Relaxed surfaces of BaTiO3 (P63/mmc)

Miller indices refer to the conventional cell with roughly a = 5.7 Å, c = 14.0 Å. A slab's termination, or an adsorbate's site, needn't be the most stable one. Unless it was free, the lattice is the bulk crystal's, which may come from another functional.

A (10-13) slab (24 Ba, 72 O and 24 Ti atoms), relaxed in r2SCAN+rVV10 with the first 44 atoms held:
120
Lattice="5.708 0 0 2.854 20.3367 0 0 0 29.3304" pbc="T T F"
O 4.43 10.038 12.445
O 6.986 10.038 12.445
Ba 2.854 20.269 12.387
Ti 5.708 18.15 12.536
O 5.708 20.144 12.504
Ba 2.854 2.591 12.812
O 5.708 16.242 12.932
O 5.708 2.738 12.988
Ba 2.854 16.409 13.089
Ti 5.708 14.284 13.232
Ba 2.854 12.159 13.376
O 2.854 5.494 13.476
O 5.708 12.326 13.533
Ba 5.708 5.64 13.653
Ti 5.708 10.418 13.928
O 5.708 8.424 13.96
O 4.43 18.53 14.019
O 6.986 18.53 14.019
Ba 2.854 8.299 14.078
Ti 5.708 19.985 14.492
O 4.293 14.455 14.609
O 7.123 14.455 14.609
O 1.415 0.951 14.665
O 4.293 0.951 14.665
Ti 5.708 2.313 14.924
O 1.415 3.676 15.182
O 4.293 3.676 15.182
O 4.269 10.508 15.239
O 7.147 10.508 15.239
Ti 2.854 4.978 15.355
O 1.576 6.434 15.828
O 4.132 6.434 15.828
Ba 5.708 16.665 15.769
Ti 2.854 14.545 15.919
O 2.854 16.539 15.887
Ba 2.854 19.323 16.195
O 2.854 12.638 16.314
O 5.708 19.47 16.371
Ba 5.708 12.804 16.472
Ti 2.854 10.679 16.615
Ba 5.708 8.554 16.758
O 5.708 1.889 16.859
O 2.854 8.721 16.916
Ba 2.854 2.035 17.035
O 5.723 8.168 7.542
O 1.829 1.515 8.029
Ti 5.719 9.747 8.283
O 1.514 10.768 8.358
O 4.217 10.772 8.353
O 7.208 17.644 8.615
O 4.266 17.676 8.627
Ti 2.863 12.163 8.823
Ba 2.832 3.695 8.921
Ti 0.505 1.333 9.142
O 4.12 13.522 9.164
O 7.318 13.525 9.158
O 5.143 2.886 9.323
Ba 5.704 6.517 9.394
Ba 5.77 19.503 9.372
Ba 5.726 15.781 9.544
O 8.493 20.028 9.557
O 2.886 6.233 9.657
Ti 2.88 17.806 9.69
O 5.711 9.07 10.088
Ba 2.87 9.225 10.235
O 2.879 15.898 10.307
O 2.86 11.784 10.59
Ti 2.864 14.156 10.565
O 1.301 1.901 10.724
Ba 5.715 12.024 10.69
O 1.309 4.599 11.142
Ti 5.745 3.375 11.176
O 4.177 4.396 11.265
O 7.138 18.12 11.321
O 4.278 18.152 11.314
Ti 2.893 6.032 11.488
O 4.311 7.241 11.759
O 1.451 7.292 11.767
O 4.287 14.023 11.894
O 7.138 14.031 11.889
Ti 5.737 8.65 12.027
O 2.808 4.726 17.324
Ba 5.656 4.889 17.443
Ti 2.823 6.815 17.436
O 4.127 14.945 17.457
O 7.258 14.935 17.45
Ti 2.82 16.261 17.909
O 7.124 10.935 17.978
O 4.265 10.952 17.972
O 7.104 17.729 18.085
O 4.247 17.774 18.09
Ti 5.675 18.915 18.353
O 1.513 0.244 18.61
O 4.237 6.832 18.609
O 1.409 6.877 18.593
Ti 5.688 1.309 18.662
O 4.42 0.068 18.755
O 4.392 2.773 19.13
Ti 5.688 10.841 19.249
Ba 2.838 13.011 19.182
O 5.692 13.108 19.336
O 5.661 9.093 19.559
Ba 5.685 15.674 19.74
O 2.844 16.024 19.741
O 5.672 18.746 20.232
O 5.741 5.04 20.33
Ti 5.653 7.204 20.255
Ba 2.817 9.226 20.31
Ba 2.855 18.467 20.263
O 0.647 1.892 20.476
Ba 2.757 5.484 20.644
Ti 5.205 3.361 20.681
O 4.35 11.422 20.736
O 7.02 11.416 20.741
Ba 2.897 0.965 20.877
Ti 5.687 12.625 21.141
O 4.265 7.341 21.306
O 1.326 7.376 21.318
O 3.93 3.132 21.846
O 5.686 14.235 21.83

A (11-22) slab (24 Ba, 72 O and 24 Ti atoms), relaxed in r2SCAN+rVV10 with the first 56 atoms held:
120
Lattice="9.8865 0 0 0 15.0413 0 0 0 28.7272" pbc="T T F"
O 4.126 5.855 12.137
O 0.817 13.375 12.137
Ti 6.591 2.294 12.232
O 9.07 5.845 12.16
Ti 8.239 9.814 12.232
O 5.76 13.366 12.16
Ba 3.296 3.023 12.531
Ba 1.648 10.543 12.531
O 8.253 3.234 12.618
O 6.577 10.755 12.618
O 7.329 0.568 12.906
O 7.501 8.088 12.906
Ti 0 4.271 13.043
Ti 4.943 11.792 13.043
O 2.386 0.455 13.181
O 2.558 7.975 13.181
O 1.634 5.309 13.469
O 3.309 12.829 13.469
Ba 6.591 5.52 13.556
Ba 8.239 13.041 13.556
O 0.817 2.697 13.927
O 5.76 2.688 13.949
Ti 3.296 6.249 13.855
O 4.126 10.218 13.927
O 9.07 10.209 13.949
Ti 1.648 13.77 13.855
Ba 0 7.49 14.364
O 4.771 7.49 14.364
O 0.172 15.011 14.364
Ba 4.943 15.011 14.364
O 4.126 4.762 14.8
O 9.07 4.772 14.778
O 0.817 12.283 14.8
O 5.76 12.292 14.778
Ti 1.648 1.21 14.873
Ti 3.296 8.731 14.873
Ba 8.239 1.94 15.172
Ba 6.591 9.46 15.172
O 3.309 2.151 15.258
O 1.634 9.672 15.258
O 2.558 7.005 15.546
O 2.386 14.526 15.546
Ti 4.943 3.188 15.684
Ti 0 10.709 15.684
O 7.501 6.892 15.822
O 7.329 14.413 15.822
O 6.577 4.225 16.109
O 8.253 11.746 16.109
Ba 1.648 4.437 16.196
Ba 3.296 11.958 16.196
Ti 8.239 5.166 16.495
Ti 6.591 12.687 16.495
O 0.817 1.605 16.59
O 5.76 1.614 16.568
O 4.126 9.126 16.59
O 9.07 9.135 16.568
O 2.464 2.382 7.928
O 3.165 14.857 8.296
Ti 1.776 0.782 8.722
O 0.903 4.851 8.793
Ba 4.828 1.711 8.88
O 0.234 2.17 9.184
Ti 1.664 3.398 9.304
O 0.778 14.078 9.443
O 8.977 6.821 9.582
O 5.757 14.3 9.622
Ba 8.458 4.187 9.808
O 3.571 4.413 9.766
Ba 6.467 11.734 10.052
O 2.458 1.405 10.326
O 7.254 1.604 10.511
O 6.316 6.453 10.506
Ti 4.947 5.216 10.643
O 7.328 9.167 10.56
Ti 9.739 13.061 10.61
Ba 1.387 6.47 10.787
Ti 8.15 7.479 10.924
O 8.214 13.909 10.872
Ba 3.361 13.998 10.874
O 9.131 11.338 11.08
Ti 6.529 14.938 11.094
O 5.838 3.809 11.268
O 0.902 3.783 11.365
O 4.19 11.199 11.395
Ba 9.863 1.178 11.644
O 5.078 1.085 11.695
O 9.667 8.629 11.655
Ba 5.053 8.598 11.841
Ba 9.777 13.903 16.886
O 9.752 6.375 17.032
Ba 4.967 6.282 17.083
O 5.163 13.873 17.072
O 0.753 11.302 17.332
O 4.041 3.677 17.363
O 8.992 3.651 17.459
Ti 8.3 7.564 17.633
O 5.699 11.163 17.647
Ti 6.68 15.022 17.803
Ba 3.556 0.99 17.94
Ba 1.583 8.503 17.854
O 6.616 8.592 17.855
Ti 9.883 2.244 18.084
Ti 5.09 9.44 18.117
O 8.514 1.007 18.221
O 7.576 5.856 18.217
O 7.502 13.334 18.168
O 2.486 6.054 18.401
Ba 8.363 10.768 18.675
Ba 6.372 3.273 18.92
O 1.372 3.047 18.962
O 5.853 0.639 19.146
O 9.073 8.201 19.105
O 4.165 8.423 19.284
Ti 3.279 4.062 19.423
O 4.709 5.29 19.543
Ba 0.115 5.749 19.847
O 4.04 2.609 19.934
Ti 3.167 6.678 20.005
O 1.778 7.644 20.432
O 2.48 5.078 20.8

A (10-12) slab (18 Ba, 54 O and 18 Ti atoms), relaxed in r2SCAN+rVV10 with the first 38 atoms held:
90
Lattice="5.708 0 0 0 17.0705 0 0 0 29.289" pbc="T T F"
Ba 0 8.336 12.52
O 2.854 14.28 12.49
Ba 2.854 5.646 12.63
O 0 11.312 12.596
Ba 0 14.181 12.63
O 2.854 8.514 12.663
Ba 2.854 11.491 12.74
O 0 5.546 12.77
Ti 0 3.598 13.196
O 1.415 16.576 13.329
O 4.293 16.576 13.329
O 0 1.806 13.962
Ba 2.854 2.001 14.083
Ti 0 11.179 14.539
O 1.278 4.264 14.574
O 4.43 4.264 14.574
Ti 2.854 8.482 14.644
O 1.439 9.869 14.628
O 4.269 9.869 14.628
Ti 0 17.017 14.644
Ti 0 5.785 14.75
O 1.439 7.095 14.661
O 4.269 7.095 14.661
O 1.278 12.7 14.715
O 4.43 12.7 14.715
Ba 2.854 14.962 15.206
O 0 15.157 15.327
O 1.415 0.387 15.96
O 4.293 0.387 15.96
Ti 0 13.366 16.093
Ba 2.854 5.473 16.549
O 0 11.417 16.519
O 2.854 8.449 16.626
Ba 0 2.783 16.659
O 0 5.651 16.693
Ba 2.854 11.318 16.659
O 2.854 2.683 16.799
Ba 0 8.628 16.769
O 1.396 6.183 7.937
O 4.312 6.183 7.937
Ba 0 8.361 8.464
O 2.854 8.593 8.631
Ti 2.854 6.683 8.747
O 0 11.128 8.659
Ba 2.854 11.176 8.673
O 2.854 3.931 9.552
Ba 0 5.02 9.699
Ti 0 11.256 10.437
O 1.585 7.134 10.525
O 4.123 7.134 10.525
O 1.488 12.759 10.495
O 4.22 12.759 10.495
Ti 2.854 8.543 10.736
O 1.439 9.966 10.652
O 4.269 9.966 10.652
Ti 2.854 13.996 10.684
O 1.581 15.585 10.743
O 4.127 15.585 10.743
Ti 2.854 2.824 10.874
Ba 0 0.532 11.119
O 2.854 0.96 11.069
O 1.389 3.228 11.88
O 4.319 3.228 11.88
Ti 2.854 16.285 11.932
Ti 2.854 0.679 17.357
O 1.389 13.736 17.409
O 4.319 13.736 17.409
O 2.854 16.003 18.22
Ba 0 16.431 18.17
Ti 2.854 14.139 18.415
O 1.581 1.378 18.546
O 4.127 1.378 18.546
Ti 2.854 2.968 18.605
O 1.439 6.998 18.637
O 4.269 6.998 18.637
Ti 2.854 8.42 18.553
O 1.488 4.205 18.794
O 4.22 4.205 18.794
O 1.585 9.829 18.763
O 4.123 9.829 18.763
Ti 0 5.707 18.852
Ba 0 11.943 19.59
O 2.854 13.032 19.737
Ti 2.854 10.28 20.542
O 0 5.835 20.63
Ba 2.854 5.787 20.616
O 2.854 8.37 20.658
Ba 0 8.602 20.825
O 1.396 10.78 21.352
O 4.312 10.78 21.352

A (0001) slab (12 Ba, 36 O and 12 Ti atoms), relaxed in r2SCAN+rVV10 with the first 22 atoms held:
60
Lattice="5.708 0 0 0 9.8865 0 0 0 29.7161" pbc="T T F"
Ti 0 3.296 12.72
Ti 2.854 8.239 12.72
Ba 2.854 1.648 13.508
Ba 0 6.591 13.508
O 0 1.634 13.737
O 1.439 4.126 13.737
O 4.269 4.126 13.737
O 2.854 6.577 13.737
O 1.415 9.07 13.737
O 4.293 9.07 13.737
Ti 0 0 14.858
Ti 2.854 4.943 14.858
O 1.415 0.817 15.979
O 4.293 0.817 15.979
O 2.854 3.309 15.979
O 1.439 5.76 15.979
O 4.269 5.76 15.979
O 0 8.253 15.979
Ba 0 3.296 16.208
Ba 2.854 8.239 16.208
Ti 2.854 1.648 16.996
Ti 0 6.591 16.996
Ti 0 9.884 8.164
O 1.409 9.103 8.815
O 4.299 9.103 8.815
O 0 1.586 8.856
O 2.854 6.714 8.983
O 1.385 4.046 9.127
O 4.323 4.046 9.127
Ba 0 6.36 9.204
Ba 2.854 1.845 9.465
Ti 0 3.371 9.994
Ti 2.854 8.083 10.029
Ba 2.854 4.907 11.279
O 1.55 7.503 11.311
O 4.158 7.503 11.311
O 1.281 2.482 11.443
O 4.427 2.482 11.443
O 0 4.784 11.411
O 2.854 9.711 11.407
Ba 0 0.03 11.508
Ba 2.854 4.914 18.208
O 2.854 0.16 18.305
O 1.573 2.462 18.273
O 4.135 2.462 18.273
O 0 5.119 18.309
Ba 0 0.036 18.437
O 1.304 7.327 18.405
O 4.404 7.327 18.405
Ti 2.854 1.572 19.723
Ti 0 6.747 19.688
Ba 0 3.098 20.251
Ba 2.854 8.47 20.512
O 1.469 0.897 20.589
O 4.239 0.897 20.589
O 0 8.116 20.733
O 2.854 3.357 20.861
O 1.445 5.726 20.901
O 4.263 5.726 20.901
Ti 2.854 4.945 21.552

A (10-13) slab (36 Ba, 108 O and 36 Ti atoms), relaxed in r2SCAN+rVV10 with the first 58 atoms held:
180
Lattice="5.708 0 0 2.854 20.3367 0 0 0 36.0956" pbc="T T F"
Ti 5.708 2.313 14.924
O 1.415 3.676 15.182
O 4.293 3.676 15.182
O 4.269 10.508 15.239
O 7.147 10.508 15.239
Ti 2.854 4.978 15.355
O 1.576 6.434 15.828
O 4.132 6.434 15.828
Ba 5.708 16.665 15.769
Ti 2.854 14.545 15.919
O 2.854 16.539 15.887
Ba 2.854 19.323 16.195
O 2.854 12.638 16.314
O 5.708 19.47 16.371
Ba 5.708 12.804 16.472
Ti 2.854 10.679 16.615
Ba 5.708 8.554 16.758
O 5.708 1.889 16.859
O 2.854 8.721 16.916
Ba 2.854 2.035 17.035
O 2.854 4.819 17.343
Ti 2.854 6.813 17.311
O 4.132 14.925 17.402
O 7.284 14.925 17.402
Ba 5.708 4.694 17.461
Ti 2.854 16.381 17.875
O 4.269 10.851 17.991
O 7.147 10.851 17.991
O 4.293 17.683 18.048
O 7.123 17.683 18.048
Ti 5.708 19.045 18.306
O 1.439 0.071 18.565
O 4.269 0.071 18.565
O 1.415 6.903 18.621
O 4.293 6.903 18.621
Ti 5.708 1.373 18.738
O 1.278 2.829 19.211
O 4.43 2.829 19.211
Ba 2.854 13.06 19.152
Ti 5.708 10.941 19.301
O 5.708 12.935 19.269
Ba 5.708 15.719 19.577
O 5.708 9.033 19.697
O 2.854 15.865 19.753
Ba 2.854 9.2 19.854
Ti 5.708 7.075 19.998
Ba 2.854 4.949 20.141
O 5.708 18.621 20.242
O 5.708 5.116 20.298
Ba 2.854 18.767 20.418
O 5.708 1.215 20.726
Ti 5.708 3.209 20.694
Ba 2.854 1.089 20.843
O 4.43 11.32 20.784
O 6.986 11.32 20.784
Ti 5.708 12.776 21.257
O 1.415 7.246 21.374
O 4.293 7.246 21.374
O 5.734 8.199 7.532
O 1.791 1.505 7.972
Ti 5.732 9.742 8.322
O 1.529 10.79 8.398
O 4.233 10.796 8.382
O 7.257 17.619 8.473
O 4.32 17.661 8.489
Ti 2.88 12.125 8.843
Ba 2.8 3.702 8.926
Ti 0.514 1.3 9.139
Ba 5.831 19.537 9.088
O 4.142 13.537 9.164
O 7.345 13.541 9.154
O 5.06 2.759 9.303
Ba 5.699 6.537 9.421
Ba 5.764 15.724 9.361
Ti 2.928 17.807 9.537
O 2.835 19.942 9.495
O 2.865 6.273 9.634
O 5.717 9.067 10.095
O 2.922 15.932 10.239
Ba 2.881 9.209 10.307
Ti 2.896 14.183 10.515
O 2.881 11.821 10.62
O 1.325 1.891 10.676
Ba 5.734 12.009 10.718
Ti 5.7 3.366 11.126
O 1.266 4.605 11.074
O 4.131 4.4 11.185
O 4.341 18.148 11.203
O 7.178 18.105 11.224
Ti 2.887 6.014 11.449
O 4.301 7.21 11.769
O 1.456 7.27 11.78
O 4.311 14.078 11.881
O 7.146 14.097 11.87
Ti 5.755 8.633 12.114
Ti 5.755 18.234 12.318
Ba 2.921 20.17 12.38
O 4.438 9.99 12.468
O 7.01 10.002 12.463
O 5.784 20.204 12.472
O 5.624 2.748 12.855
Ba 2.818 2.598 12.951
O 5.725 16.275 12.959
Ba 2.883 16.481 13.056
Ti 5.73 14.446 13.155
Ba 2.863 12.254 13.385
O 2.823 5.434 13.468
O 5.718 12.281 13.549
Ba 5.707 5.651 13.699
O 5.721 8.35 13.968
Ti 5.703 10.527 13.972
O 4.428 18.606 14.02
Ba 2.865 8.288 14.109
O 7.024 18.579 14.057
Ti 5.74 19.895 14.464
O 1.39 1.021 14.62
O 4.296 14.456 14.616
O 7.128 14.452 14.613
O 4.302 1.016 14.653
O 4.273 14.06 21.434
O 7.163 14.071 21.464
Ti 2.872 15.528 21.632
O 4.277 16.761 21.928
O 1.432 3.312 22.007
O 4.262 3.308 22.007
O 7.188 16.767 21.972
Ti 5.685 18.231 22.159
Ba 5.704 9.457 22.538
O 4.394 19.538 22.548
Ti 2.858 7.298 22.63
O 2.847 9.321 22.617
O 6.995 19.519 22.582
Ba 2.858 12.063 22.898
O 2.842 5.483 23.087
Ba 5.7 5.563 23.244
O 5.738 12.322 23.156
Ti 2.836 3.372 23.42
Ba 5.68 1.294 23.551
Ba 5.762 15.141 23.64
O 2.836 1.523 23.662
O 2.971 15.074 23.773
O 5.64 17.917 24.124
O 1.542 7.732 24.189
O 4.139 7.741 24.181
Ba 2.79 17.944 24.242
Ti 5.663 19.905 24.289
Ti 2.819 9.038 24.635
O 1.407 3.693 24.759
O 4.251 3.711 24.751
O 7.118 10.514 24.812
O 4.272 10.565 24.824
Ti 5.695 11.716 25.136
O 4.417 13.347 25.438
O 4.242 20.019 25.384
O 7.077 19.984 25.398
O 7.316 13.169 25.536
Ti 2.885 14.423 25.469
Ba 2.828 5.816 25.916
O 7.213 15.879 25.946
Ti 5.672 3.617 26.032
O 5.681 5.885 26.082
O 5.644 1.87 26.369
Ba 5.687 8.48 26.464
O 2.855 8.791 26.468
Ba 2.872 11.237 27.004
O 5.712 11.483 26.997
O 2.86 18.192 27.098
Ti 8.486 20.319 27.074
Ba 2.799 2.038 27.173
O 3.552 15.08 27.264
O 1.3 4.212 27.514
O 4.339 4.217 27.507
Ti 2.343 16.49 27.458
Ba 5.581 18.575 27.536
Ba 5.782 14.082 27.632
Ti 5.677 5.435 27.892
O 4.239 0.118 28.118
O 1.303 0.159 28.136
O 5.686 7.042 28.574
O 6.809 16.261 28.659
